Relaxed structures from a DFT study of C2H2 adsorbed on Si-terminated CoSi2(111)

They can include metastable forms and reference structures, such as a clean host or a free molecule. Learned potentials proposed many of the starting structures, and made any amorphous part.

A slab (C2Co36H2Si72), relaxed in rev-vdW-DF2 with the first 54 atoms held:
112
Lattice="11.3475 0 0 -5.6737 9.8272 0 0 0 25" pbc="T T F"
Si 0 2.184 6
Si 3.783 2.184 6
Si 7.565 2.184 6
Si -1.891 5.46 6
Si 1.891 5.46 6
Si 5.674 5.46 6
Si -3.782 8.735 6
Si 0 8.735 6
Si 3.783 8.735 6
Co 1.891 1.092 6.772
Co 5.674 1.092 6.772
Co 9.456 1.092 6.772
Co 0 4.368 6.772
Co 3.783 4.368 6.772
Co 7.565 4.368 6.772
Co -1.891 7.643 6.772
Co 1.891 7.643 6.772
Co 5.674 7.643 6.772
Si 0 0 7.544
Si 3.783 0 7.544
Si 7.565 0 7.544
Si -1.891 3.276 7.544
Si 1.891 3.276 7.544
Si 5.674 3.276 7.544
Si -3.783 6.552 7.544
Si 0 6.552 7.544
Si 3.783 6.552 7.544
Si 1.891 1.092 9.088
Si 5.674 1.092 9.088
Si 9.456 1.092 9.088
Si 0 4.368 9.088
Si 3.783 4.368 9.088
Si 7.565 4.368 9.088
Si -1.891 7.643 9.088
Si 1.891 7.643 9.088
Si 5.674 7.643 9.088
Co 0 0 9.861
Co 3.783 0 9.861
Co 7.565 0 9.861
Co -1.891 3.276 9.861
Co 1.891 3.276 9.861
Co 5.674 3.276 9.861
Co -3.783 6.552 9.861
Co 0 6.552 9.861
Co 3.783 6.552 9.861
Si 0 2.184 10.633
Si 3.783 2.184 10.633
Si 7.565 2.184 10.633
Si -1.891 5.46 10.633
Si 1.891 5.46 10.633
Si 5.674 5.46 10.633
Si -3.782 8.735 10.633
Si 0 8.735 10.633
Si 3.783 8.735 10.633
Si -1.849 3.252 12.195
Si 1.922 3.252 12.187
Si 5.698 3.26 12.193
Si -3.757 6.539 12.193
Si 0.029 6.53 12.187
Si 3.813 6.534 12.188
Si -5.638 9.812 12.187
Si -1.864 9.811 12.194
Si 1.924 9.812 12.187
Co 3.807 2.167 12.942
Co 7.591 2.172 12.934
Co -1.868 5.443 12.934
Co 1.918 5.438 12.94
Co 5.697 5.446 12.936
Co -3.756 8.723 12.942
Co 0.031 8.717 12.927
Co 3.814 8.723 12.94
Co 0.042 2.16 12.971
Si 5.694 1.081 13.707
Si 9.478 1.083 13.695
Si 0.019 4.354 13.695
Si 3.801 4.353 13.716
Si 7.58 4.359 13.712
Si -1.871 7.631 13.707
Si 1.914 7.63 13.696
Si 5.695 7.635 13.716
Si 1.93 1.069 13.763
Si 7.588 2.183 15.248
Si -1.879 5.44 15.248
Si 1.905 5.477 15.246
Si 0.033 8.716 15.226
Si 3.774 8.714 15.246
Si 0.07 2.143 15.283
Si 3.801 2.185 15.256
Si 5.668 5.463 15.253
Si -3.774 8.718 15.256
Co 5.707 1.101 16.011
Co 9.48 1.087 15.983
Co 0.016 4.349 15.983
Co 3.763 4.356 16.021
Co 7.56 4.37 16.018
Co -1.882 7.61 16.011
Co 1.899 7.639 16.008
Co 5.674 7.666 16.021
Co 2.026 1.014 16.114
Si 7.582 0.004 16.672
Si 5.671 3.287 16.686
Si 9.454 3.277 16.652
Si 0.005 6.535 16.672
Si 3.794 6.545 16.693
Si 7.554 6.548 16.686
Si -1.743 9.742 16.656
Si 11.303 0.011 16.782
Si 1.859 3.308 16.782
C 1.203 0.678 18.015
C 1.905 1.895 18.015
H 2.752 1.959 18.716
H -4.102 9.739 18.716

A slab (C2Co36H2Si72), relaxed in rev-vdW-DF2 with the first 54 atoms held:
112
Lattice="11.3475 0 0 -5.6737 9.8272 0 0 0 25" pbc="T T F"
Si 0 2.184 6
Si 3.783 2.184 6
Si 7.565 2.184 6
Si -1.891 5.46 6
Si 1.891 5.46 6
Si 5.674 5.46 6
Si -3.782 8.735 6
Si 0 8.735 6
Si 3.783 8.735 6
Co 1.891 1.092 6.772
Co 5.674 1.092 6.772
Co 9.456 1.092 6.772
Co 0 4.368 6.772
Co 3.783 4.368 6.772
Co 7.565 4.368 6.772
Co -1.891 7.643 6.772
Co 1.891 7.643 6.772
Co 5.674 7.643 6.772
Si 0 0 7.544
Si 3.783 0 7.544
Si 7.565 0 7.544
Si -1.891 3.276 7.544
Si 1.891 3.276 7.544
Si 5.674 3.276 7.544
Si -3.783 6.552 7.544
Si 0 6.552 7.544
Si 3.783 6.552 7.544
Si 1.891 1.092 9.088
Si 5.674 1.092 9.088
Si 9.456 1.092 9.088
Si 0 4.368 9.088
Si 3.783 4.368 9.088
Si 7.565 4.368 9.088
Si -1.891 7.643 9.088
Si 1.891 7.643 9.088
Si 5.674 7.643 9.088
Co 0 0 9.861
Co 3.783 0 9.861
Co 7.565 0 9.861
Co -1.891 3.276 9.861
Co 1.891 3.276 9.861
Co 5.674 3.276 9.861
Co -3.783 6.552 9.861
Co 0 6.552 9.861
Co 3.783 6.552 9.861
Si 0 2.184 10.633
Si 3.783 2.184 10.633
Si 7.565 2.184 10.633
Si -1.891 5.46 10.633
Si 1.891 5.46 10.633
Si 5.674 5.46 10.633
Si -3.782 8.735 10.633
Si 0 8.735 10.633
Si 3.783 8.735 10.633
Si -1.858 3.256 12.184
Si 1.914 3.259 12.189
Si 5.709 3.263 12.192
Si -3.753 6.527 12.192
Si 0.023 6.532 12.19
Si 3.781 6.552 12.198
Si -5.648 9.816 12.189
Si -1.864 9.811 12.185
Si 1.919 9.816 12.19
Co 0.022 2.171 12.944
Co 3.816 2.173 12.925
Co 7.609 2.168 12.948
Co -1.856 5.429 12.948
Co 5.676 5.458 12.923
Co -3.757 8.712 12.925
Co 0.025 8.72 12.93
Co 1.892 5.436 12.958
Co 3.804 8.746 12.958
Si 1.922 1.074 13.692
Si 5.696 1.078 13.702
Si 3.791 4.355 13.715
Si 7.569 4.366 13.681
Si -1.868 7.631 13.702
Si 1.91 7.632 13.718
Si 5.688 7.642 13.716
Si 9.479 1.089 13.777
Si 0.014 4.35 13.778
Si 0.037 2.163 15.211
Si 3.816 2.167 15.232
Si 7.559 2.16 15.241
Si -1.874 5.476 15.241
Si 5.649 5.474 15.23
Si -3.752 8.715 15.232
Si 0.02 8.724 15.245
Si 1.855 5.424 15.286
Si 3.795 8.785 15.286
Co 1.917 1.077 15.99
Co 5.7 1.081 16.013
Co 3.771 4.366 16.023
Co 7.526 4.39 15.967
Co -1.869 7.626 16.013
Co 1.914 7.63 16.014
Co 5.67 7.654 16.024
Co 9.52 1.16 16.206
Co -0.027 4.279 16.206
Si 1.953 3.216 16.703
Si 5.657 3.278 16.668
Si 9.292 3.37 16.66
Si 3.793 6.545 16.703
Si 0.022 6.572 16.701
Si 7.556 6.565 16.669
Si -5.591 9.803 16.704
Si -1.871 9.815 16.698
Si 1.885 9.798 16.701
C 10.106 2.084 17.906
C -0.534 3.31 17.906
H 9.783 1.66 18.864
H -0.33 3.801 18.864
